Relaxed structures: R-3c GaF3(01-12) on Pca21 HfO2(100)

1 cell of GaF3(01-12) on 1 of HfO2(100), with [2-1-10] along [010]; the film is strained by +3.8% and −3.2% in the plane and +0.5% along its normal. The learned potential PET-MAD placed the film on the substrate, for up to three pairs of terminations. DFT then relaxed up to 6 Å on each side of the interface, with the rest of the substrate held and the rest of the film rigid, and the same atoms of each slab alone.

The interface (36 F, 12 Ga, 14 Hf and 28 O atoms), relaxed in r2SCAN+rVV10:
90
Lattice="5.0147 0 0 0 5.0371 0 0 0 53.76" pbc="T T F"
O 0.015 3.817 7.226
O 2.463 1.127 7.412
Hf 1.203 2.534 8.16
Hf 3.792 4.989 8.342
O 2.72 3.434 9.028
O 0.083 1.286 9.277
O 0.11 3.794 9.816
O 2.738 0.844 10.154
Hf 3.818 2.518 10.751
Hf 1.179 5.009 11.076
O 2.18 3.27 11.647
O 4.831 1.26 12.068
O 4.823 3.772 12.375
O 2.146 0.694 12.862
Hf 1.165 2.522 13.381
Hf 3.849 0.003 13.722
O 2.869 3.213 14.24
O 0.203 1.261 14.777
O 0.203 3.779 14.936
O 2.869 0.694 15.474
Hf 3.849 2.522 15.992
Hf 1.165 0.003 16.333
O 2.146 3.213 16.851
O 4.812 1.261 17.389
O 4.812 3.779 17.548
O 2.146 0.694 18.085
Hf 1.165 2.522 18.603
Hf 3.849 0.003 18.944
O 2.869 3.213 19.462
O 0.194 1.26 19.983
O 0.212 3.78 20.176
O 2.852 0.702 20.702
Hf 3.846 2.514 21.219
Hf 1.175 5.032 21.569
O 2.168 3.241 22.137
O 4.843 1.24 22.559
O 4.763 3.765 22.769
O 2.2 0.749 23.37
Hf 1.133 2.49 23.85
Hf 3.843 4.966 24.18
O 2.618 3.388 24.951
O 0.081 1.246 25.115
F 0.207 3.771 25.168
F 3.288 0.28 26.39
Ga 2.433 3.648 26.885
Ga 4.961 1.202 26.997
F 4.09 2.828 27.055
F 1.561 2.08 27.345
F 0.91 4.668 27.319
F 4.3 1.089 28.755
F 2.825 3.891 28.76
F 1.375 0.489 30.135
F 0.698 2.978 30.068
Ga 2.279 3.934 30.54
Ga 4.794 1.404 30.551
F 3.216 2.357 30.998
F 3.867 4.874 31.004
F 0.41 1.583 32.308
F 1.646 4.103 32.309
F 3.22 0.799 33.615
F 3.861 3.319 33.612
Ga 4.795 1.756 34.083
Ga 2.284 4.275 34.083
F 0.708 0.189 34.546
F 1.359 2.706 34.552
F 4.153 1.935 35.856
F 2.918 4.453 35.856
F 1.353 1.151 37.16
F 0.712 3.668 37.163
Ga 4.792 2.107 37.631
Ga 2.288 4.625 37.63
F 3.867 0.539 38.099
F 3.216 3.058 38.094
F 0.41 2.285 39.404
F 1.646 4.804 39.404
F 3.22 1.501 40.71
F 3.861 4.021 40.707
Ga 2.279 4.967 41.135
Ga 4.782 2.458 41.215
F 0.721 0.89 41.638
F 1.351 3.409 41.64
F 2.974 0.086 42.867
F 4.21 2.612 43.027
F 1.28 1.747 44.332
F 0.675 4.353 44.29
Ga 2.265 0.221 44.556
Ga 4.731 2.772 44.902
F 3.671 1.206 45.245
F 3.088 3.757 45.202
F 0.336 2.935 46.524

The strained slab of R-3c GaF3(01-12) alone (36 F and 12 Ga atoms), relaxed in r2SCAN+rVV10:
48
Lattice="5.0147 0 0 0 5.0371 0 0 0 34.56" pbc="T T F"
F 1.723 3.449 6.612
F 3.406 0.137 7.887
F 3.984 2.622 7.935
Ga 2.343 3.609 8.235
Ga 4.81 1.123 8.577
F 1.389 2.024 8.845
F 0.777 4.632 8.801
F 2.864 3.772 10.11
F 4.103 1.254 10.267
F 1.34 0.453 11.498
F 0.711 2.968 11.496
Ga 2.292 3.923 11.923
Ga 4.796 1.411 12
F 3.21 2.356 12.423
F 3.861 4.873 12.428
F 0.405 1.583 13.733
F 1.64 4.102 13.733
F 3.214 0.798 15.039
F 3.855 3.318 15.036
Ga 4.789 1.755 15.507
Ga 2.279 4.274 15.508
F 0.703 0.188 15.97
F 1.354 2.706 15.976
F 4.147 1.934 17.281
F 2.912 4.452 17.28
F 1.348 1.151 18.584
F 0.707 3.668 18.587
Ga 4.786 2.106 19.055
Ga 2.282 4.624 19.055
F 3.861 0.538 19.524
F 3.21 3.057 19.518
F 0.405 2.284 20.828
F 1.64 4.803 20.829
F 3.214 1.5 22.135
F 3.855 4.02 22.132
Ga 4.777 2.457 22.64
Ga 2.273 4.966 22.559
F 0.715 0.889 23.062
F 1.346 3.408 23.064
F 2.969 0.085 24.291
F 4.204 2.611 24.451
F 0.67 4.352 25.714
F 1.274 1.746 25.757
Ga 2.26 0.22 25.981
Ga 4.726 2.771 26.326
F 3.083 3.756 26.626
F 3.666 1.205 26.67
F 0.33 2.934 27.948
